Relaxed point defects in Zn3TeSe2 (Cc)

Each is one defect in a periodic cell, named by the atoms that it adds and removes. Nearby atoms may have rearranged, and its site needn't be the most stable one. Unless it was free, the lattice is the bulk crystal's, which may come from another functional.

One interstitial C atom (CSe16Te8Zn24, charge +2), loosely relaxed in HSE06:
49
Lattice="-5.899 6.1391 6.684 -5.899 -6.1391 6.684 8.2769 6.1391 6.679" pbc="T T T"
Zn -1.111 -1.035 3.304
C 1.801 3.141 3.836
Se -2.333 0.921 4.22
Se 0.411 3.084 4.799
Zn -2.407 1.06 6.697
Zn -5.767 3.178 6.663
Zn -5.752 -1.101 6.8
Zn 4.887 5.038 6.815
Zn -2.27 5.002 6.883
Se -3.414 -1.028 7.489
Te 0.113 1.018 7.52
Zn 1.415 3.255 7.522
Se 7.204 5.118 7.537
Se -3.481 3.037 7.565
Se 3.759 3.023 7.632
Se 0.066 5.22 7.621
Zn -7.704 -3.242 9.676
Zn -3.427 -1.081 9.911
Zn -3.423 2.947 10.026
Zn 0.237 9.111 9.989
Zn -6.849 1.149 10.119
Zn 3.807 2.931 10.103
Zn -0.037 5.154 10.097
Zn 3.603 7.202 10.14
Zn -3.267 7.378 10.104
Zn 0.153 1.124 10.182
Se -1.107 3.095 10.833
Te -1.028 -1.083 10.895
Te -8.135 -1.015 10.929
Se -4.551 0.927 10.869
Se 2.503 0.993 10.874
Se -8.077 3.1 10.907
Te 2.452 5.018 10.886
Te -4.548 5.176 10.851
Se -1.015 7.217 10.927
Se 2.509 9.241 10.892
Zn -4.671 1.041 13.317
Zn 2.358 0.975 13.334
Zn -8.038 3.191 13.344
Zn -1.07 3.166 13.265
Zn -4.512 4.972 13.435
Zn -1.154 7.117 13.374
Se 1.25 3.03 14.099
Te -9.354 1.109 14.205
Te -2.243 1.051 14.231
Se -5.759 3.036 14.219
Se -2.219 5.104 14.231
Te 1.304 7.188 14.226
Zn -2.37 5.108 16.672

One interstitial C atom (CSe16Te8Zn24, charge +1, atomic moments summing to 0.7 μB), loosely relaxed in HSE06:
49
Lattice="-5.899 6.1391 6.684 -5.899 -6.1391 6.684 8.2769 6.1391 6.679" pbc="T T T"
Zn -1.103 -1.019 3.315
C 1.887 3.134 3.785
Se -2.354 0.918 4.218
Se 0.454 3.068 4.786
Zn -2.384 1.045 6.69
Zn -5.752 3.174 6.662
Zn -5.738 -1.115 6.814
Zn -2.239 4.97 6.83
Zn 4.89 5.025 6.821
Zn 1.37 3.22 7.369
Se -3.403 -1.031 7.502
Se 7.214 5.109 7.542
Te 0.088 1 7.598
Se -3.468 3.027 7.573
Se 3.727 3.024 7.618
Se 0.068 5.208 7.635
Zn -7.574 -3.224 9.772
Zn -3.41 -1.137 9.947
Zn -3.45 2.957 10.047
Zn -3.271 7.435 10.049
Zn 0.223 9.107 9.989
Zn -6.862 1.117 10.12
Zn 3.798 2.947 10.083
Zn -0.039 5.141 10.098
Zn 3.594 7.207 10.147
Zn 0.134 1.152 10.21
Te -4.543 5.21 10.843
Te -1.005 -1.07 10.915
Te -8.215 -1 10.902
Se -4.558 0.912 10.862
Se 2.473 1.045 10.892
Se -8.073 3.102 10.879
Se -1.133 3.11 10.88
Te 2.444 5.019 10.9
Se -1.018 7.205 10.917
Se 2.493 9.246 10.886
Zn -4.685 1.027 13.309
Zn 2.38 0.98 13.348
Zn -8.052 3.187 13.323
Zn -1.062 3.176 13.319
Zn -4.537 4.997 13.424
Zn -1.163 7.126 13.363
Se 1.265 3.025 14.142
Te -2.25 1.046 14.236
Te -9.316 1.069 14.158
Se -5.764 3.036 14.206
Se -2.244 5.118 14.237
Te 1.304 7.188 14.215
Zn -2.411 5.152 16.688

One interstitial C atom (CSe16Te8Zn24, atomic moments summing to 1.2 μB), loosely relaxed in HSE06:
49
Lattice="-5.899 6.1391 6.684 -5.899 -6.1391 6.684 8.2769 6.1391 6.679" pbc="T T T"
Zn -0.983 2.948 3.313
Zn -1.205 -1.011 3.795
Se 1.303 3.112 4.239
Se -2.255 1.099 4.348
Zn -5.679 -5.242 6.566
Zn -5.538 3.312 6.571
Zn 1.284 3.124 6.695
Zn 4.489 4.988 6.737
Zn -2.338 1 6.791
Zn -2.135 4.997 6.81
Zn -5.787 -1.131 6.861
C -6.169 5.14 7.012
Se -3.45 -1.021 7.605
Te 0.14 0.983 7.582
Se 3.573 2.936 7.567
Se -3.326 3.036 7.619
Se 0.172 5.116 7.567
Se 6.543 5.148 8.073
Zn 3.741 2.992 10.027
Zn 0.056 5.129 10.024
Zn -3.496 -1.01 10.059
Zn -6.893 1.155 10.124
Zn -3.339 2.952 10.065
Zn 3.744 7.245 10.142
Zn 0.216 9.085 10.05
Zn 0.206 1.158 10.173
Zn -3.355 7.287 10.205
Se 2.55 1.028 10.811
Se 2.539 9.236 10.812
Te -8.095 -1.048 10.883
Te -1.014 -1.046 10.899
Se -4.583 1.025 10.919
Se -1.027 3.119 10.914
Te -4.566 5.086 10.928
Te 2.51 5.093 10.925
Se -1.017 7.156 10.915
Se -8.175 3.038 11.033
Zn -4.761 1.054 13.369
Zn -0.899 3.148 13.374
Zn -1.056 7.169 13.373
Zn -8.082 3.193 13.486
Zn -4.444 4.988 13.521
Te -2.31 1.126 14.232
Se 1.396 2.911 14.213
Se -2.114 5.113 14.216
Te 1.409 7.319 14.205
Te -9.21 1.038 14.307
Se -5.764 3.073 14.274
Zn -2.276 5.121 16.665

One interstitial C atom (CSe16Te8Zn24, charge -1, atomic moments summing to 0.6 μB), loosely relaxed in HSE06:
49
Lattice="-5.899 6.1391 6.684 -5.899 -6.1391 6.684 8.2769 6.1391 6.679" pbc="T T T"
Zn -1.156 -0.991 3.343
C 1.205 3.052 3.561
Se -2.164 1.115 4.11
Se 0.865 3.89 5.208
Zn -2.308 1.072 6.564
Zn -5.75 3.151 6.667
Zn -2.161 4.96 6.744
Zn -5.731 -1.161 6.756
Zn 4.869 4.972 6.807
Se -3.382 -1.005 7.406
Zn 1.503 3.159 7.35
Se -3.443 3.017 7.521
Se 7.204 5.095 7.533
Te 0.099 0.993 7.621
Se 3.835 2.979 7.779
Se 0.04 5.187 7.818
Zn -6.62 -3.16 9.697
Zn -3.667 -1.323 9.811
Zn -3.462 2.968 10.003
Zn 0.156 9.086 10.038
Zn 3.762 7.281 10.138
Zn -3.559 7.592 10.1
Zn 0.055 1.043 10.215
Zn -6.917 1.08 10.174
Zn 3.754 2.929 10.22
Zn -0.105 5.218 10.229
Te -8.115 -1.153 10.811
Se -4.572 0.959 10.835
Te -4.576 5.184 10.848
Te -1.206 -1.137 10.898
Se 2.436 0.961 10.861
Se -8.089 3.102 10.92
Se -1.14 3.087 10.867
Te 2.462 5.118 10.86
Se 2.466 9.227 10.881
Se -1.207 7.253 10.962
Zn -4.742 0.929 13.316
Zn 2.403 0.965 13.309
Zn -1.112 3.136 13.303
Zn -8.072 3.128 13.366
Zn -4.584 4.974 13.439
Zn -1.153 7.111 13.401
Se 1.227 3 13.99
Te -9.315 0.995 14.17
Te -2.276 1.006 14.223
Se -5.771 2.987 14.24
Se -2.269 5.087 14.225
Te 1.327 7.148 14.234
Zn -2.306 5.097 16.694

One interstitial C atom (CSe16Te8Zn24, charge -2), relaxed in HSE06:
49
Lattice="-5.899 6.1391 6.684 -5.899 -6.1391 6.684 8.2769 6.1391 6.679" pbc="T T T"
Zn -1.136 -0.98 3.344
Zn 2.275 1.615 3.489
C 1.256 3.275 3.609
Se -2.153 1.144 4.068
Se 0.889 4.08 5.346
Zn -2.275 1.105 6.514
Zn -5.748 3.14 6.642
Zn -5.708 -1.188 6.774
Zn 4.854 4.913 6.806
Zn -2.159 5.013 6.771
Se -3.327 -0.98 7.283
Zn 1.362 3.089 7.37
Se -3.434 3.042 7.475
Se 7.2 5.075 7.53
Te 0.074 0.889 7.663
Se 3.753 2.958 7.788
Se -0.033 5.157 7.962
Zn -3.642 -1.289 9.673
Zn -6.531 -3.123 9.787
Zn -3.447 3.051 9.956
Zn 0.147 9.078 9.961
Zn -6.896 1.099 10.128
Zn 3.757 7.27 10.126
Zn 3.758 2.929 10.218
Zn 0.044 1.028 10.259
Zn -0.128 5.242 10.345
Se -4.532 1.016 10.666
Te -8.108 -1.107 10.836
Te -1.2 -1.156 10.899
Se 2.434 0.97 10.886
Se -8.079 3.104 10.897
Se -1.147 3.081 10.909
Te 2.461 5.114 10.88
Te -4.561 5.24 10.862
Se 2.462 9.224 10.855
Se -1.232 7.29 10.993
Zn -4.666 0.53 13.098
Zn 2.392 0.977 13.34
Zn -1.119 3.105 13.346
Zn -8.016 3.11 13.357
Zn -4.619 4.86 13.446
Zn -1.189 7.117 13.421
Se 1.221 3 14.053
Te -9.341 1.042 14.231
Te -2.294 0.951 14.206
Se -5.717 2.807 14.169
Se -2.289 5.068 14.235
Te 1.314 7.135 14.196
Zn -2.295 5.112 16.708

One interstitial C atom (CSe16Te8Zn24, charge +4), relaxed in HSE06:
49
Lattice="-5.899 6.1391 6.684 -5.899 -6.1391 6.684 8.2769 6.1391 6.679" pbc="T T T"
Zn -1.071 3.013 3.346
Zn -1.205 -1.063 3.383
Se 1.254 3.123 4.135
Se -2.175 1.019 4.214
Zn -2.855 1.011 6.498
Zn 1.11 3.462 6.474
Zn 5.132 5.498 6.585
Zn -5.683 -1.167 6.73
Zn -5.702 3.196 6.672
Zn -2.25 5.051 6.762
Zn -5.897 -5.139 6.874
Te 0.37 1.021 7.516
Se -3.381 -1.057 7.551
C 2.422 1.022 7.621
Se 3.355 2.625 7.602
Se -3.398 3.063 7.561
Se 0.043 5.221 7.577
Zn -3.584 -0.981 9.993
Zn -3.42 2.923 10.007
Zn 0.065 5.145 10.023
Zn 0.214 9.053 10.068
Zn -6.932 1.132 10.181
Zn -3.397 7.275 10.196
Zn 3.796 7.303 10.161
Zn 0.164 1.115 10.257
Zn 3.699 2.913 10.296
Te -1.091 -1.093 10.795
Se -1.08 3.125 10.773
Te -4.611 5.072 10.843
Te 2.521 5.127 10.821
Te -8.189 -1.018 10.862
Se -4.614 1.015 10.883
Se -8.163 3.075 10.912
Se -1.066 7.141 10.869
Se 2.485 9.213 10.906
Se 2.417 1.035 11.078
Zn -0.733 2.812 13.103
Zn -0.774 7.192 13.211
Zn -4.731 1.006 13.288
Zn -4.739 4.638 13.325
Zn -8.142 3.111 13.353
Te -9.342 1.036 14.299
Te -2.298 1.154 14.258
Se -5.889 2.876 14.31
Se 1.32 3.084 14.253
Se -2.553 5.555 14.338
Te 1.484 7.171 14.279
Se 1.311 11.203 14.296
Zn -2.412 5.168 16.999

One interstitial C atom (CSe16Te8Zn24, charge +3, atomic moments summing to 0.6 μB), relaxed in HSE06:
49
Lattice="-5.899 6.1391 6.684 -5.899 -6.1391 6.684 8.2769 6.1391 6.679" pbc="T T T"
Zn -1.207 -1.062 3.385
Zn -1.073 3.02 3.357
Se 1.253 3.127 4.142
Se -2.2 1.022 4.197
Zn -2.778 1.009 6.508
Zn 1.158 3.41 6.502
Zn 5.107 5.469 6.622
Zn -5.705 3.189 6.686
Zn -5.886 -5.134 6.811
Zn -5.686 -1.156 6.755
Zn -2.232 5.045 6.781
C 2.436 0.994 7.535
Se -3.375 -1.046 7.564
Te 0.348 1.027 7.554
Se 3.397 2.628 7.616
Se -3.389 3.05 7.572
Se 7.217 5.081 7.611
Se 0.07 5.195 7.58
Zn -3.576 -0.981 10.013
Zn -3.416 2.933 10.023
Zn 0.074 5.133 10.029
Zn 0.213 9.069 10.078
Zn -6.952 1.132 10.189
Zn 0.149 1.117 10.189
Zn 3.683 2.904 10.155
Zn -3.395 7.281 10.195
Zn 3.749 7.304 10.192
Te -1.097 -1.087 10.834
Se -1.084 3.126 10.803
Te -4.618 5.079 10.846
Te -8.199 -1.022 10.889
Se -4.624 1.021 10.888
Se -8.186 3.083 10.909
Te 2.522 5.106 10.852
Se -1.057 7.138 10.852
Se 2.485 9.245 10.923
Se 2.411 1.038 11.038
Zn -0.758 2.853 13.135
Zn -0.823 7.173 13.205
Zn -4.739 1.01 13.302
Zn -8.142 3.12 13.347
Zn -4.707 4.675 13.338
Te -9.34 1.039 14.294
Te -2.305 1.157 14.277
Se -5.881 2.902 14.309
Se 1.324 3.074 14.261
Te 1.451 7.172 14.281
Se -2.519 5.491 14.354
Zn -2.413 5.185 16.875
